Relaxed point defects in ScNiSi2 (Cmcm)

Each is one defect in a periodic cell, named by the atoms that it adds and removes. Nearby atoms may have rearranged, and its site needn't be the most stable one. Unless it was free, the lattice is the bulk crystal's, which may come from another functional.

One Sc vacancy (Ni18Sc17Si36), relaxed in r2SCAN:
71
Lattice="-5.6052 -8.3242 0 0 -16.6484 0 0 0 11.3546" pbc="T T T"
Si -3.736 -20.859 0.946
Si -1.884 -17.321 0.946
Sc -3.693 -14.957 0.946
Si -1.869 -12.535 0.946
Ni -3.745 -11.183 0.946
Ni 0 -11.212 0.946
Si -3.721 -8.997 0.946
Si 0 -9.021 0.946
Sc -1.912 -6.633 0.946
Si 0 -4.185 0.946
Ni -1.86 -2.858 0.946
Sc -3.749 -18.392 2.832
Si -1.768 -15.965 2.81
Si -3.749 -12.465 2.835
Si 0 -12.505 2.839
Sc -1.856 -10.068 2.832
Si 0 -7.672 2.827
Si -3.837 -7.641 2.81
Ni 0 -5.479 2.839
Si -1.856 -4.141 2.835
Sc 0 -1.703 2.842
Ni -3.713 -22.098 2.867
Ni -1.892 -13.774 2.867
Si -3.735 -20.811 4.739
Si -1.885 -17.305 4.71
Sc -3.732 -14.97 4.719
Sc 0 -14.917 4.73
Si -1.871 -12.487 4.739
Ni -3.741 -11.176 4.733
Ni 0 -11.181 4.733
Si -3.72 -8.98 4.71
Si 0 -8.993 4.729
Sc -1.873 -6.645 4.719
Si 0 -4.181 4.732
Ni -1.864 -2.852 4.733
Ni -3.732 -22.111 6.624
Sc -3.742 -18.355 6.624
Si -1.868 -15.985 6.624
Ni -1.873 -13.787 6.624
Si -3.745 -12.471 6.624
Si 0 -12.468 6.624
Sc -1.863 -10.031 6.624
Si -3.737 -7.661 6.624
Si 0 -7.659 6.624
Ni 0 -5.472 6.624
Si -1.86 -4.147 6.624
Sc 0 -1.69 6.624
Si -3.735 -20.811 8.508
Si -1.885 -17.305 8.537
Sc -3.732 -14.97 8.528
Sc 0 -14.917 8.517
Si -1.871 -12.487 8.508
Ni -3.741 -11.176 8.514
Ni 0 -11.181 8.514
Si -3.72 -8.98 8.537
Si 0 -8.993 8.518
Sc -1.873 -6.645 8.528
Si 0 -4.181 8.515
Ni -1.864 -2.852 8.514
Ni -3.713 -22.098 10.38
Sc -3.749 -18.392 10.415
Si -1.768 -15.965 10.437
Ni -1.892 -13.774 10.38
Si -3.749 -12.465 10.412
Si 0 -12.505 10.408
Sc -1.856 -10.068 10.415
Si 0 -7.672 10.42
Si -3.837 -7.641 10.437
Ni 0 -5.479 10.408
Si -1.856 -4.141 10.412
Sc 0 -1.703 10.405

One Ni vacancy (Ni17Sc18Si36), relaxed in r2SCAN:
71
Lattice="-5.6052 -8.3242 0 0 -16.6484 0 0 0 11.3546" pbc="T T T"
Si -3.795 -20.778 0.946
Si -1.852 -17.325 0.946
Sc 0 -14.963 0.946
Sc -3.739 -14.947 0.946
Si -1.81 -12.454 0.946
Ni -3.706 -11.197 0.946
Si 0 -9.102 0.946
Si -3.753 -9 0.946
Sc -1.866 -6.622 0.946
Si 0 -4.175 0.946
Ni -1.899 -2.873 0.946
Ni -3.753 -22.1 2.821
Sc -3.734 -18.358 2.83
Si -1.865 -15.975 2.827
Ni -1.852 -13.775 2.821
Si -3.743 -12.483 2.842
Si 0 -12.425 2.778
Sc -1.871 -10.034 2.83
Si -3.741 -7.651 2.827
Si 0 -7.676 2.808
Ni 0 -5.475 2.837
Si -1.863 -4.159 2.842
Sc 0 -1.712 2.835
Si -3.734 -20.835 4.734
Si -1.869 -17.31 4.725
Sc -3.737 -14.953 4.715
Sc 0 -14.94 4.734
Si -1.871 -12.511 4.734
Ni -3.739 -11.182 4.73
Ni 0 -11.188 4.696
Si -3.736 -8.986 4.725
Si 0 -8.989 4.725
Sc -1.869 -6.629 4.715
Si 0 -4.181 4.724
Ni -1.867 -2.858 4.73
Ni -3.738 -22.114 6.624
Sc -3.736 -18.345 6.624
Si -1.872 -15.98 6.624
Ni -1.867 -13.79 6.624
Si -3.731 -12.468 6.624
Si 0 -12.456 6.624
Sc -1.869 -10.02 6.624
Si -3.733 -7.656 6.624
Si 0 -7.658 6.624
Ni 0 -5.46 6.624
Si -1.874 -4.144 6.624
Sc 0 -1.683 6.624
Si -3.734 -20.835 8.513
Si -1.869 -17.31 8.522
Sc -3.737 -14.953 8.532
Sc 0 -14.94 8.513
Si -1.871 -12.511 8.513
Ni -3.739 -11.182 8.517
Si -3.736 -8.986 8.522
Si 0 -8.989 8.522
Sc -1.869 -6.629 8.532
Si 0 -4.181 8.523
Ni -1.867 -2.858 8.517
Ni 0 -11.188 8.551
Ni -3.753 -22.1 10.426
Sc -3.734 -18.358 10.417
Si -1.865 -15.975 10.42
Ni -1.852 -13.775 10.426
Si -3.743 -12.483 10.405
Sc -1.871 -10.034 10.417
Si -3.741 -7.651 10.42
Si 0 -7.676 10.439
Ni 0 -5.475 10.41
Si -1.863 -4.159 10.405
Sc 0 -1.712 10.412
Si 0 -12.425 10.47

One Si vacancy (Ni18Sc18Si35), relaxed in r2SCAN:
71
Lattice="-5.6052 -8.3242 0 0 -16.6484 0 0 0 11.3546" pbc="T T T"
Si -3.729 -20.778 0.946
Si -1.887 -17.296 0.946
Sc -3.71 -14.917 0.946
Sc 0 -14.906 0.946
Si -1.876 -12.454 0.946
Ni -3.749 -11.166 0.946
Ni 0 -11.189 0.946
Si -3.718 -8.972 0.946
Sc -1.895 -6.593 0.946
Si 0 -4.184 0.946
Ni -1.856 -2.842 0.946
Si 0 -7.823 2.68
Ni -3.735 -22.082 2.837
Si -1.838 -15.957 2.836
Ni -1.87 -13.758 2.837
Si -3.767 -12.483 2.833
Si -3.768 -7.633 2.836
Ni 0 -5.545 2.807
Si -1.839 -4.159 2.833
Sc 0 -1.664 2.837
Sc -3.742 -18.378 2.869
Si 0 -12.433 2.852
Sc -1.863 -10.054 2.869
Si -3.727 -20.814 4.742
Si -1.875 -17.309 4.723
Sc -3.772 -14.975 4.698
Si -1.878 -12.49 4.742
Ni -3.757 -11.182 4.722
Si -3.73 -8.985 4.723
Si 0 -8.97 4.705
Sc -1.833 -6.65 4.698
Si 0 -4.21 4.712
Ni -1.848 -2.858 4.722
Sc 0 -14.93 4.756
Ni 0 -11.175 4.756
Ni -3.716 -22.114 6.624
Sc -3.74 -18.34 6.624
Si -1.888 -15.978 6.624
Ni -1.889 -13.79 6.624
Si -3.751 -12.466 6.624
Si 0 -12.488 6.624
Sc -1.865 -10.016 6.624
Si -3.718 -7.654 6.624
Si 0 -7.674 6.624
Ni 0 -5.481 6.624
Si -1.854 -4.142 6.624
Sc 0 -1.677 6.624
Si -3.727 -20.814 8.505
Si -1.875 -17.309 8.524
Sc -3.772 -14.975 8.549
Sc 0 -14.93 8.491
Si -1.878 -12.49 8.505
Ni -3.757 -11.182 8.525
Ni 0 -11.175 8.491
Si -3.73 -8.985 8.524
Si 0 -8.97 8.542
Sc -1.833 -6.65 8.549
Si 0 -4.21 8.535
Ni -1.848 -2.858 8.525
Ni -3.735 -22.082 10.41
Sc -3.742 -18.378 10.378
Si -1.838 -15.957 10.411
Ni -1.87 -13.758 10.41
Si -3.767 -12.483 10.414
Si 0 -12.433 10.395
Sc -1.863 -10.054 10.378
Si -3.768 -7.633 10.411
Ni 0 -5.545 10.44
Si -1.839 -4.159 10.414
Sc 0 -1.664 10.41
Si 0 -7.823 10.567
